Relaxed crystal structures

ZrSiO4 (I41/amd), relaxed in PBE:
{"group": "I4_1/amd", "origin": 2, "cell": {"a": 6.678, "c": 6.024}, "sites": [["Zr", "4a", 0, 0.75, 0.125], ["Si", "4b", 0, 0.25, 0.375], ["O", "16h", 0, 0.0662, 0.1947]]}

ZrSiO4 (I41/a), relaxed in PBE:
{"group": "I4_1/a", "origin": 2, "cell": {"a": 4.769, "c": 10.625}, "sites": [["Zr", "4b", 0, 0.25, 0.625], ["Si", "4a", 0, 0.25, 0.125], ["O", "16f", 0.1588, -0.0092, 0.2021]]}

ZrTiO4 (P2/c), relaxed in PBE:
{"group": "P2/c", "cell": {"a": 4.925, "b": 5.266, "c": 5.062, "beta": 97.06}, "sites": [["Zr", "2f", 0.5, 0.7363, 0.25], ["Ti", "2e", 0, 0.1941, 0.25], ["O", "4g", 0.2421, 0.9303, 0.4987], ["O", "4g", 0.2618, 0.4172, 0.4106]]}

ZrNb2O6 (P42/mnm), relaxed in PBE:
{"group": "P4_2/mnm", "cell": {"a": 4.954, "c": 9.083}, "sites": [["Zr", "2a", 0, 0, 0], ["Nb", "4e", 0, 0, 0.3466], ["O", "4f", 0.2901, 0.2901, 0], ["O", "8j", 0.2877, 0.2877, 0.3285]]}

Zr2TiO3 (P-62m), relaxed in PBE:
{"group": "P-62m", "cell": {"a": 5.228, "c": 3.127}, "sites": [["Ti", "1a", 0, 0, 0], ["Zr", "2d", "1/3", "2/3", 0.5], ["O", "3f", 0.3876, 0, 0]]}

ZrTi2O3 (P-62m), relaxed in PBE:
{"group": "P-62m", "cell": {"a": 5.11, "c": 2.963}, "sites": [["Zr", "1a", 0, 0, 0], ["Ti", "2d", "1/3", "2/3", 0.5], ["O", "3f", 0.4131, 0, 0]]}

TiO (P-62m), relaxed in PBE:
{"group": "P-62m", "cell": {"a": 5.016, "c": 2.876}, "sites": [["Ti", "1a", 0, 0, 0], ["Ti", "2d", "1/3", "2/3", 0.5], ["O", "3f", 0.3935, 0, 0]]}

ZrNb3O6 (R-3), relaxed in PBE:
{"group": "R-3", "cell": {"a": 8.216, "c": 14.645}, "sites": [["Zr", "6c", 0, 0, 0.276], ["Nb", "18f", 0.2094, 0.0214, 0.0775], ["O", "18f", 0.4136, 0.2432, -0.0031], ["O", "18f", 0.1822, 0.2043, 0.1716]]}

ZrGeO4 (I41/a), relaxed in PBE:
{"group": "I4_1/a", "origin": 2, "cell": {"a": 4.912, "c": 10.695}, "sites": [["Zr", "4b", 0, 0.25, 0.625], ["Ge", "4a", 0, 0.25, 0.125], ["O", "16f", 0.1741, -0.0177, 0.2067]]}

Zr2Ti7O9 (P-62m), relaxed in PBE:
{"group": "P-62m", "cell": {"a": 5.091, "c": 8.879}, "sites": [["Zr", "2c", "1/3", "2/3", 0], ["Ti", "4h", "1/3", "2/3", 0.3402], ["Ti", "2e", 0, 0, 0.1727], ["Ti", "1b", 0, 0, 0.5], ["O", "6i", 0.3913, 0, 0.1799], ["O", "3g", 0.3908, 0, 0.5]]}

Zr3GeO8 (I-42m), relaxed in PBE:
{"group": "I-42m", "cell": {"a": 5.047, "c": 10.584}, "sites": [["Ge", "2a", 0, 0, 0], ["Zr", "2b", 0, 0, 0.5], ["Zr", "4d", 0, 0.5, 0.25], ["O", "8i", 0.1963, 0.1963, 0.3396], ["O", "8i", 0.215, 0.215, 0.0886]]}

ZrSiO (P4/nmm), relaxed in PBE:
{"group": "P4/nmm", "origin": 1, "cell": {"a": 3.312, "c": 7.325}, "sites": [["Si", "2a", 0, 0, 0], ["Zr", "2c", 0, 0.5, 0.3093], ["O", "2c", 0, 0.5, 0.6102]]}

AlZrBO5 (C2/c), relaxed in PBE:
{"group": "C2/c", "cell": {"a": 6.143, "b": 8.07, "c": 6.423, "beta": 111.91}, "sites": [["Zr", "4e", 0, 0.1633, 0.25], ["Al", "4b", 0, 0.5, 0], ["B", "4e", 0, 0.1734, 0.75], ["O", "4e", 0.5, 0.0876, 0.75], ["O", "8f", 0.1677, 0.0593, 0.9184], ["O", "8f", 0.3896, 0.2214, 0.3749]]}
